Relaxed structures from a DFT study of antisite disorder in ScAl (Pm-3m); long-range order parameter 0.75, where 1 is ordered and 0 random

They can include metastable forms, forms that only their symmetry keeps from distorting, and reference structures, such as a clean host or a free molecule. Many lattices were held, and may come from another functional. Learned potentials proposed many of the starting structures, and made any amorphous part.

A periodic cell (106 Al and 106 Sc atoms), relaxed in PBEsol with the lattice free:
212
Lattice="0.0179 -13.4588 6.7734 3.3624 -6.6687 -13.4166 17.0093 3.3474 3.3968" pbc="T T T"
Al 5.18 -8.392 -11.812
Sc 11.889 -5.006 -11.656
Al 3.167 -9.954 -10.248
Al 3.164 -6.952 -10.231
Al 10.255 -6.894 -10.05
Al 6.698 -6.497 -10.047
Al 13.631 -6.668 -9.937
Al 7.125 -10.28 -9.727
Al 20.099 -3.642 -9.696
Sc 5.156 -8.507 -8.764
Al 8.299 -8.102 -8.554
Sc 8.659 -5.056 -8.476
Sc 4.778 -5.032 -8.549
Sc 5.165 -15.031 -8.402
Sc 11.989 -8.482 -8.353
Sc 15.357 -8.437 -8.401
Sc 5.183 -11.768 -8.282
Sc 11.741 -11.774 -8.331
Sc 15.426 -5.238 -8.257
Sc 11.874 -5.045 -8.321
Al 8.612 -11.968 -8.185
Al 18.339 -5.262 -8.213
Al 6.958 -9.871 -6.908
Al 9.955 -9.877 -6.949
Al 10.084 -6.883 -6.857
Sc 7.004 -16.906 -6.793
Al 3.545 -6.959 -6.787
Sc 6.636 -6.598 -6.782
Sc 6.714 -3.401 -6.802
Al 16.999 -3.34 -6.811
Al 10.073 -3.167 -6.819
Al 3.429 -16.612 -6.71
Al 3.496 -9.881 -6.742
Al 13.746 -3.401 -6.706
Al 13.442 -13.394 -6.593
Al 13.644 -10.033 -6.639
Al 13.611 -6.795 -6.636
Al 6.8 -13.558 -6.532
Al 3.45 -13.486 -6.529
Al 17.038 -9.922 -6.516
Al 16.979 -6.941 -6.511
Al 10.339 -13.488 -6.371
Sc 8.492 -11.63 -5.167
Sc 11.828 -5.015 -5.21
Sc 5.101 -11.631 -5.074
Sc 8.639 -5.06 -5.128
Al 1.638 -4.978 -5.078
Sc 4.627 -4.915 -5.106
Sc 11.932 -1.66 -5.118
Sc 4.917 -18.601 -5.031
Sc 15.167 -15.156 -5.007
Sc 11.839 -11.553 -5.031
Sc 5.214 -8.448 -4.979
Sc 8.509 -8.367 -4.968
Sc 11.751 -8.424 -5.03
Sc 18.55 -5.084 -4.997
Sc 8.706 -18.471 -4.908
Sc 12.041 -15.271 -4.851
Sc 5.081 -15.22 -4.892
Sc 15.334 -11.702 -4.866
Sc 18.641 -11.642 -4.86
Sc 15.329 -5.077 -4.938
Sc 15.367 -1.68 -4.933
Sc 8.556 -15.252 -4.838
Sc 15.235 -8.403 -4.833
Sc 18.639 -1.89 -4.75
Sc 18.843 -8.357 -4.748
Al 6.706 -6.503 -3.566
Al 6.748 -3.513 -3.585
Al 3.436 -13.366 -3.458
Al 6.925 -13.35 -3.439
Al 13.408 -6.653 -3.436
Al 13.472 -3.415 -3.371
Al 6.777 -16.978 -3.274
Al 16.993 -13.551 -3.34
Sc 10.199 -13.458 -3.339
Al 13.469 -13.299 -3.318
Al 6.873 -10.121 -3.269
Al 13.498 -10.099 -3.271
Al 10.246 -6.567 -3.333
Sc 10.256 -3.242 -3.266
Sc 17.032 -16.899 -3.247
Al 10.115 -10.172 -3.198
Al 3.505 -10.016 -3.203
Al 3.483 -6.742 -3.214
Al 13.809 -16.899 -3.073
Al 3.08 -16.647 -3.112
Al 10.302 -16.602 -3.066
Al 17.012 -9.827 -3.078
Al 17.01 -6.832 -3.093
Al 16.949 -3.48 -3.116
Al 3.419 -3.291 -3.107
Sc 1.53 -5.107 -2.005
Sc 1.649 -11.727 -1.907
Al 8.349 -15.136 -1.758
Sc 5.125 -15.027 -1.809
Sc 1.563 -8.383 -1.739
Sc 8.435 -8.252 -1.745
Sc 8.266 -1.736 -1.733
Sc 15.415 -1.547 -1.707
Sc 5.164 -11.798 -1.634
Sc 15.342 -11.712 -1.609
Sc 5.233 -8.334 -1.628
Sc 11.864 -8.346 -1.632
Sc 14.953 -8.292 -1.613
Al 18.986 -8.254 -1.623
Sc 11.853 -5.052 -1.574
Sc 15.149 -5.135 -1.648
Sc 5.258 -4.996 -1.576
Sc 8.409 -5.02 -1.611
Sc 18.832 -5.049 -1.603
Sc 5.226 -1.729 -1.556
Sc 1.617 -1.451 -1.583
Sc 12.184 -1.521 -1.586
Sc 12.112 -15.07 -1.498
Sc 15.328 -14.957 -1.533
Sc 18.761 -15.01 -1.53
Sc 8.447 -11.821 -1.549
Sc 11.882 -11.746 -1.494
Sc 18.576 -11.691 -1.549
Al 3.25 -16.531 -0.192
Al 16.927 -9.769 -0.175
Al 16.994 -6.798 -0.221
Al 3.228 -3.503 -0.17
Al 16.91 -3.447 -0.195
Al 10.19 -3.181 -0.193
Al 6.827 -13.664 -0.058
Al 10.111 -13.593 -0.055
Al 3.207 -13.465 -0.089
Al 10.117 -0.103 -0.114
Sc 3.258 -10.076 -0.004
Al 10.081 -9.941 -0.041
Sc 3.261 -6.645 0.014
Al 3.53 0.154 -0.003
Al 13.551 -10.083 0.147
Al 6.849 -9.963 0.086
Al 10.143 -6.776 0.078
Al 13.576 -3.533 0.126
Al 13.679 -13.291 0.243
Al 6.845 -6.768 0.189
Al 6.88 -3.229 0.228
Al 17.184 -13.442 0.265
Al 13.414 -6.568 0.254
Al 13.832 0.128 0.257
Al 16.8 0.076 0.265
Al 6.887 -0.332 0.375
Al 18.564 -11.385 1.518
Al 11.591 -4.938 1.47
Sc 5.209 -11.867 1.59
Sc 8.479 -11.76 1.589
Sc 15.516 -11.583 1.604
Sc 11.768 1.638 1.617
Al 15.537 1.961 1.598
Sc 8.403 -15.095 1.746
Sc 11.687 -11.683 1.714
Sc 15.289 -8.226 1.686
Sc 5.193 -4.964 1.685
Sc 11.921 -1.708 1.715
Sc 4.989 -15.065 1.753
Sc 5.105 -8.462 1.794
Sc 11.81 -8.455 1.812
Sc 15.5 -5.096 1.786
Sc 8.604 -4.967 1.756
Sc 15.253 -1.939 1.756
Sc 4.806 -1.779 1.816
Sc 1.742 -15.264 1.947
Sc 2.025 -11.906 1.947
Sc 8.615 -8.424 1.944
Sc 1.739 -8.323 1.86
Sc 1.79 -4.786 1.943
Sc 8.734 -1.827 1.916
Al 13.788 0.17 3.128
Al 13.582 -13.282 3.227
Al 13.338 -6.485 3.191
Al 13.357 -3.649 3.227
Al 17.176 -13.17 3.26
Al 13.686 -10.17 3.254
Al 6.829 -6.707 3.288
Al 3.54 -6.607 3.343
Al 6.821 -13.302 3.439
Al 10.327 -6.537 3.433
Sc 16.905 0.038 3.394
Al 10.431 -3.613 3.526
Al 6.644 -3.287 3.549
Sc 10.1 -13.398 3.622
Sc 6.852 -10.275 3.641
Al 3.663 -10.239 3.624
Sc 17.135 -9.942 3.574
Al 17.201 -6.897 3.629
Al 17.2 -3.164 3.562
Al 3.682 -13.326 3.744
Al 9.912 -10.33 3.709
Sc 14.964 -8.275 4.902
Al 8.452 -8.238 5.043
Sc 15.207 -5.009 4.987
Sc 15.12 -1.71 4.971
Sc 15.312 -11.811 5.087
Sc 11.757 -8.418 5.084
Sc 5.279 -8.18 5.103
Sc 1.589 -11.817 5.177
Sc 12.048 -11.696 5.176
Al 8.275 -12.1 5.418
Sc 12.029 -5.153 5.392
Al 5.52 -12.063 5.452
Al 9.976 -10.186 6.563
Al 6.932 -10.028 6.635
Al 16.88 -9.893 6.559
Sc 16.923 -6.833 6.654
Al 16.908 -3.368 6.741
Al 13.725 -10.071 6.966
Al 13.782 -6.83 6.979
Sc 15.487 -8.507 8.665

A periodic cell (106 Al and 106 Sc atoms), relaxed in PBEsol with the lattice free:
212
Lattice="-3.2871 6.9282 -13.7064 3.3136 -13.5854 -6.7245 -16.4508 -3.3875 0.0419" pbc="T T T"
Sc -8.161 -8.423 -18.823
Sc -4.923 -8.42 -18.771
Sc -8.328 -4.993 -18.774
Sc -1.551 -4.799 -18.805
Sc -14.747 -8.3 -18.707
Sc -11.584 -8.233 -18.719
Sc -4.821 -5.02 -18.707
Al -3.008 -6.722 -17.169
Al -6.679 -6.574 -17.081
Sc -13.209 -3.012 -17.056
Al -9.753 -6.789 -16.971
Sc -0.026 -6.724 -17.033
Al -9.824 -3.203 -16.961
Sc -6.612 -3.21 -16.972
Sc -9.907 -10.054 -16.93
Al -13.197 -9.988 -16.867
Al -16.579 -6.769 -16.854
Al -13.157 -6.571 -16.895
Al -3.304 -3.347 -16.897
Sc -4.879 -8.31 -15.601
Al -4.841 -1.368 -15.621
Al -14.782 -11.857 -15.511
Sc -1.736 -1.387 -15.525
Sc -1.703 -8.604 -15.267
Sc -4.845 -5.186 -15.263
Sc -14.891 -4.945 -15.285
Sc -18.045 -1.65 -15.303
Al -7.977 1.492 -15.272
Sc -4.934 1.63 -15.257
Sc -14.901 -8.256 -15.203
Sc -11.506 -8.246 -15.208
Sc -11.442 -5.011 -15.201
Sc -8.16 -8.347 -15.142
Sc -1.75 -5.157 -15.11
Sc -11.404 -1.821 -15.052
Sc -8.169 -1.489 -15.086
Sc -8.071 -5.051 -15.01
Sc -15.009 -1.895 -15.001
Al -6.649 3.568 -14.001
Al -3.252 3.661 -13.972
Al -6.233 -3.084 -13.888
Sc -13.205 0.184 -13.864
Al -16.357 0.307 -13.893
Al -9.648 3.403 -13.886
Al -3.343 -3.072 -13.822
Al -10.015 0.265 -13.778
Sc -13.265 -10.229 -13.657
Al -10.024 -10.188 -13.744
Al 0.158 -6.953 -13.737
Al -6.324 -9.948 -13.634
Al 0.223 -9.898 -13.631
Al -16.692 -6.512 -13.614
Al -16.36 3.325 -13.566
Al -3.515 -9.807 -13.518
Al -13.204 -6.722 -13.509
Al -13.2 -3.338 -13.465
Al -3.436 -0.162 -13.497
Al -13.409 3.362 -13.469
Al -3.323 6.796 -13.53
Al -3.486 -6.977 -13.357
Al -6.295 -6.935 -13.356
Al -16.666 -3.526 -13.377
Al -6.22 -0.177 -13.423
Al -9.787 -6.577 -13.319
Al -9.776 -3.521 -13.3
Al -4.908 2.003 -12.324
Sc -8.024 1.763 -12.209
Sc -1.84 1.888 -12.207
Sc -8.178 -11.792 -12.111
Sc -4.963 4.932 -12.073
Sc -14.982 -8.369 -11.996
Sc -1.714 -5.043 -11.951
Sc -4.884 -4.732 -12.009
Sc -11.484 1.85 -11.993
Sc -11.606 -11.917 -11.851
Al -7.849 -4.95 -11.912
Sc -7.92 -1.812 -11.866
Sc -11.386 -1.6 -11.876
Sc -14.93 -1.54 -11.943
Sc -18.053 1.698 -11.902
Sc -4.893 -11.647 -11.823
Sc -8.152 -8.502 -11.831
Sc -11.422 -8.441 -11.848
Sc -1.599 -8.444 -11.78
Sc -14.913 -5.072 -11.787
Sc -11.694 -5.045 -11.772
Sc -14.945 1.608 -11.768
Al -4.854 -1.805 -11.679
Sc -1.877 -1.733 -11.675
Sc -14.839 -11.869 -11.55
Al -4.948 -8.752 -11.495
Al -6.346 0.344 -10.478
Al -3.504 0.402 -10.507
Al -3.446 -6.754 -10.375
Al -6.344 -6.738 -10.401
Al -9.812 -6.61 -10.357
Al -6.456 3.277 -10.351
Al -13.211 -9.959 -10.254
Al -9.798 -3.444 -10.327
Al -16.567 -3.176 -10.289
Al -13.098 0.086 -10.254
Al -9.718 0.227 -10.338
Al -9.875 3.412 -10.27
Al -3.347 3.417 -10.296
Al -9.762 -10.329 -10.175
Al -13.258 -6.867 -10.163
Al 0.036 -6.575 -10.158
Al -13.27 -3.215 -10.223
Sc -9.839 -13.563 -10.116
Sc -6.673 -13.54 -10.136
Al -0.054 -3.466 -10.081
Al -16.698 -0.18 -10.149
Al -12.971 -13.655 -9.983
Al -6.788 -10.383 -10.029
Al -0.113 -10.342 -10.006
Al -3.355 -3.394 -9.954
Al -3.039 -10.369 -9.927
Al -6.302 -3.334 -9.926
Sc -8.093 -5.124 -8.758
Sc -8.166 -1.52 -8.699
Sc -14.966 1.609 -8.659
Sc -4.98 -8.487 -8.566
Sc -11.589 -4.974 -8.552
Sc -11.466 -1.635 -8.556
Sc -4.822 -1.21 -8.631
Sc -11.556 -11.667 -8.468
Sc -11.409 -8.382 -8.46
Sc -8.242 -8.43 -8.513
Sc -1.597 -8.322 -8.536
Sc -1.737 -5.162 -8.452
Sc -14.845 -5.027 -8.485
Sc -1.612 -1.499 -8.51
Sc -1.904 1.645 -8.458
Sc -11.385 1.725 -8.499
Sc -7.94 1.787 -8.484
Al -8.35 -11.873 -8.358
Sc -4.992 -11.909 -8.403
Sc 1.704 -11.943 -8.44
Sc -14.782 -11.766 -8.393
Sc -4.834 -5.256 -8.399
Sc -14.919 -1.635 -8.432
Al -4.927 1.821 -8.432
Sc -14.742 -8.459 -8.316
Sc -11.49 -15.419 -8.228
Al -1.458 -12.051 -8.219
Al -9.637 -3.38 -6.956
Sc -6.515 -3.264 -6.962
Al -16.703 0.255 -6.961
Al -9.906 -13.458 -6.86
Al -6.694 -10.264 -6.879
Al -0.074 -10.2 -6.868
Al -9.784 -6.508 -6.898
Al -0.109 -3.367 -6.903
Al -3.37 -3.244 -6.945
Al -13.245 0.096 -6.887
Al -13.096 -13.506 -6.832
Al -6.718 -13.536 -6.847
Sc -3.153 -10.237 -6.826
Al -13.311 -3.323 -6.753
Al -9.634 0.024 -6.761
Al -3.242 -13.437 -6.744
Al -3.232 -6.976 -6.658
Al -13.032 -6.755 -6.678
Al -0.038 -6.711 -6.708
Al -6.646 -6.592 -6.698
Al 0.194 -13.585 -6.591
Al -9.965 -10.178 -6.584
Al -16.415 -3.303 -6.623
Al -6.579 -0.107 -6.613
Al -3.258 0.016 -6.606
Al -12.95 -10.009 -6.545
Sc -4.947 2.009 -5.534
Sc -11.561 -1.609 -5.389
Al -14.881 -1.41 -5.293
Sc -5.09 -8.538 -5.206
Sc -8.272 -8.415 -5.233
Al -11.219 -8.128 -5.187
Sc 1.704 -8.452 -5.094
Sc -14.822 -8.355 -5.108
Sc -14.855 -5.179 -5.097
Sc -11.452 -4.978 -5.067
Sc -4.848 -5.036 -5.055
Sc -1.733 -4.957 -5.099
Sc -1.568 1.897 -5.147
Sc -8.232 -11.897 -4.988
Sc -1.455 -8.559 -4.993
Sc -8.225 -4.93 -4.956
Sc -4.808 -1.771 -4.963
Sc -1.618 -1.714 -4.99
Sc -11.573 -12.027 -4.917
Sc -8.141 -1.791 -4.927
Al -12.975 -9.943 -3.555
Al -16.296 -3.173 -3.573
Al -13.272 -3.153 -3.639
Al -3.431 0.307 -3.573
Al -3.358 -6.954 -3.491
Al -0.008 -6.627 -3.514
Al -10.065 -3.061 -3.462
Sc -6.464 0.229 -3.427
Sc -12.918 -6.897 -3.269
Al -9.822 -6.931 -3.157
Sc -6.691 -6.858 -3.164
Al -6.331 -3.47 -3.162
Al 0.04 -3.468 -3.245
Al -3.32 -3.485 -3.125
Al -11.5 -4.849 -1.904
Sc -1.612 -1.545 -1.858
Sc -14.709 -4.912 -1.824
Sc -8.476 -4.749 -1.767
Sc -4.818 -1.407 -1.699
Sc -8.192 -1.706 -1.567
Sc -11.647 -1.818 -1.549

A periodic cell (106 Al and 106 Sc atoms), relaxed in PBEsol with the lattice free:
212
Lattice="0.0458 -6.618 13.4871 -10.2747 9.9803 6.7361 -13.6773 -9.9261 -3.4169" pbc="T T T"
Sc -15.198 -8.246 -1.662
Sc -12.081 -8.015 -1.701
Al -17.128 -6.559 -0.304
Al -6.726 -3.339 -0.078
Al -13.588 -9.797 0.119
Al -10.559 -6.428 0.135
Al -10.539 -3.371 0.068
Al -13.381 -6.341 0.329
Al -13.39 -3.491 0.297
Al -5.349 -1.401 1.331
Sc -18.91 -4.97 1.404
Sc -8.544 -1.571 1.352
Sc -15.417 -8.05 1.645
Sc -5.135 -5.118 1.648
Sc -15.411 -1.661 1.639
Sc -8.67 -4.961 1.703
Sc -15.537 -4.869 1.66
Sc -1.495 -1.605 1.665
Sc -11.99 -1.607 1.823
Sc -11.895 -8.156 1.905
Al -11.7 -4.922 2.123
Sc -6.761 -3.087 3.208
Sc -3.635 -3.057 3.208
Sc -3.611 -0.011 3.182
Sc -20.606 0.207 3.19
Al -13.823 -9.809 3.346
Al -17.274 -6.439 3.336
Al -17.356 -3.316 3.319
Al -10.009 -3.031 3.349
Al -9.993 -0.024 3.337
Sc -6.819 0.002 3.276
Al -17.434 0.096 3.275
Al -7.057 3.142 3.339
Al -13.703 -6.348 3.351
Al -20.425 -3.304 3.385
Al -13.671 -3.343 3.416
Al -10.073 3.296 3.361
Al -7.009 -6.54 3.497
Al -13.682 0.039 3.509
Al -10.088 -9.687 3.559
Al -9.972 -6.74 3.625
Sc -15.534 -1.622 4.937
Sc -15.277 -11.692 5.02
Sc -11.985 -11.373 4.971
Sc -15.485 -8.076 4.984
Sc -12.086 -8.129 5.026
Sc -5.053 -4.956 4.975
Sc -15.571 -4.88 5.038
Sc -11.775 -4.862 5.01
Sc -1.617 -1.678 5.01
Sc -22.284 -1.607 5
Sc -15.584 1.604 4.989
Sc -15.23 5.013 5.046
Sc -11.963 4.963 5.044
Sc -8.587 -4.699 5.12
Sc -18.915 -1.581 5.09
Sc -11.787 -1.591 5.139
Al -8.411 -1.596 5.082
Sc -11.788 1.637 5.072
Sc -5.107 1.707 5.091
Sc -8.495 4.955 5.071
Al -8.229 -8.411 5.206
Sc -18.855 -4.951 5.227
Sc -8.581 1.601 5.247
Sc -18.961 1.715 5.194
Sc -5.212 -1.572 5.344
Al -13.335 -13.52 6.404
Al -17.01 -9.887 6.644
Al -13.785 -9.791 6.588
Al -10.215 -9.732 6.626
Al -10.033 -6.681 6.585
Al -13.767 -3.3 6.572
Al -13.766 0.103 6.571
Al -13.676 3.17 6.645
Al -17.122 3.403 6.568
Al -13.751 -6.45 6.651
Al -3.383 -3.248 6.694
Al -3.269 -0.013 6.717
Al -20.755 0.106 6.689
Sc -6.769 -6.528 6.76
Al -20.635 -3.208 6.785
Al -17.177 -3.14 6.802
Al -17.179 -0.022 6.788
Al -6.757 3.378 6.781
Al -10.165 6.464 6.826
Al -17.246 -6.713 6.877
Al -6.859 -3.363 6.887
Al -6.967 -0.033 6.854
Al -10.206 3.425 6.862
Al -13.805 6.812 6.888
Al -9.993 -3.003 6.97
Al -9.971 -0.222 7.011
Sc -11.979 -11.614 8.194
Sc -15.264 -11.535 8.244
Sc -12.014 -8.209 8.22
Sc -11.905 -4.87 8.24
Sc -12.215 -1.597 8.291
Sc -11.897 1.593 8.325
Sc -18.848 1.79 8.334
Sc -12.095 5.048 8.339
Sc -15.405 -8.253 8.443
Sc -8.478 -8.175 8.399
Sc -15.453 -4.932 8.361
Sc -18.846 -4.841 8.418
Sc -15.372 -1.577 8.399
Sc -5.095 1.625 8.397
Sc -15.467 1.734 8.402
Sc -1.776 -4.958 8.458
Sc -22.304 -1.559 8.515
Sc -19.014 -1.563 8.469
Sc -5.153 -1.613 8.53
Al -18.421 -8.59 8.587
Sc -5.016 -8.156 8.649
Sc -4.916 -4.916 8.592
Sc -8.457 1.678 8.563
Sc -8.391 4.903 8.564
Sc -8.617 -4.924 8.654
Al -8.162 -1.679 8.731
Al -20.322 -6.914 9.781
Al -13.545 -9.984 9.943
Al -10.313 -3.039 9.856
Al -10.239 -0.152 9.891
Al -10.128 -13.188 10.013
Al -13.753 -13.08 10.029
Sc -10.144 -9.97 9.976
Al -17.161 -6.66 10.017
Al -13.569 -6.566 10.01
Al -17.129 -3.238 10.046
Al -17.233 0.06 9.997
Al -13.591 3.334 10.043
Al -10.373 3.43 10.003
Sc -6.881 -9.99 10.119
Al -10.443 -6.789 10.076
Al -13.717 -3.329 10.104
Al -13.69 0.152 10.097
Al -10.224 6.527 10.107
Al -23.766 -3.444 10.188
Al -20.69 -3.273 10.187
Al -16.836 -10.22 10.28
Al -3.268 -6.684 10.341
Al -6.665 -6.489 10.288
Al -6.65 -3.475 10.322
Al -3.386 -3.218 10.268
Al -6.701 0.181 10.338
Al -6.62 3.071 10.382
Al -21.954 -5.279 11.462
Al -11.933 -11.586 11.633
Sc -18.797 -8.475 11.608
Sc -18.906 -5.03 11.647
Sc -11.812 -4.842 11.574
Sc -15.435 -1.572 11.65
Sc -11.998 -1.555 11.609
Sc -15.472 1.719 11.61
Sc -15.403 -5.043 11.651
Al -8.795 -4.933 11.656
Sc -1.513 -4.912 11.715
Sc -8.539 -1.747 11.66
Sc -8.852 1.66 11.723
Sc -12.089 -8.469 11.775
Al -5.014 -8.366 11.784
Sc -15.253 -8.31 11.783
Sc -8.597 -8.112 11.815
Al -4.816 -4.914 11.83
Sc -18.81 -1.601 11.779
Sc -11.909 1.706 11.783
Sc -8.471 4.846 11.833
Sc -5.056 -1.593 11.932
Sc -11.964 5.017 11.853
Sc -14.938 -11.528 11.986
Sc -8.736 -11.534 12.046
Al -6.853 -3.434 13.135
Al -17.082 -10.036 13.244
Al -6.774 -6.382 13.156
Al -20.781 -3.454 13.165
Al -6.92 0.113 13.212
Al -17.114 -6.683 13.296
Al -10.497 -6.625 13.334
Al -13.508 -6.487 13.376
Al -16.94 -3.353 13.361
Sc -13.632 -3.266 13.394
Al -10.448 -3.159 13.407
Al -13.782 3.241 13.435
Al -20.66 -6.575 13.491
Al -3.326 -6.557 13.485
Al -10.369 -0.11 13.52
Sc -3.189 -3.265 13.57
Sc -13.78 0.034 13.555
Al -16.862 0.124 13.614
Al -10.281 3.447 13.613
Sc -18.829 -4.893 14.845
Sc -8.645 -4.934 14.78
Sc -18.897 -1.68 14.782
Sc -18.813 -8.307 14.959
Sc -5.27 -4.761 14.972
Sc -8.382 -1.702 14.975
Al -5.262 -1.732 15.029
Sc -8.461 1.701 15.013
Sc -15.389 -5.113 15.134
Sc -11.907 1.729 15.21
Sc -11.897 -4.968 15.251
Al -22.282 -4.615 15.295
Sc -15.359 -1.8 15.256
Sc -11.934 -1.709 15.367
Al -23.654 -6.533 16.626
Al -6.866 -0.064 16.675
Al -10.106 0.018 16.767
Al -13.657 0.06 16.802
Al -13.699 -3.481 16.888
Sc -17.37 -3.175 16.888
Sc -9.969 3.435 16.905
Sc -8.431 1.465 18.542
Sc -11.839 1.561 18.637
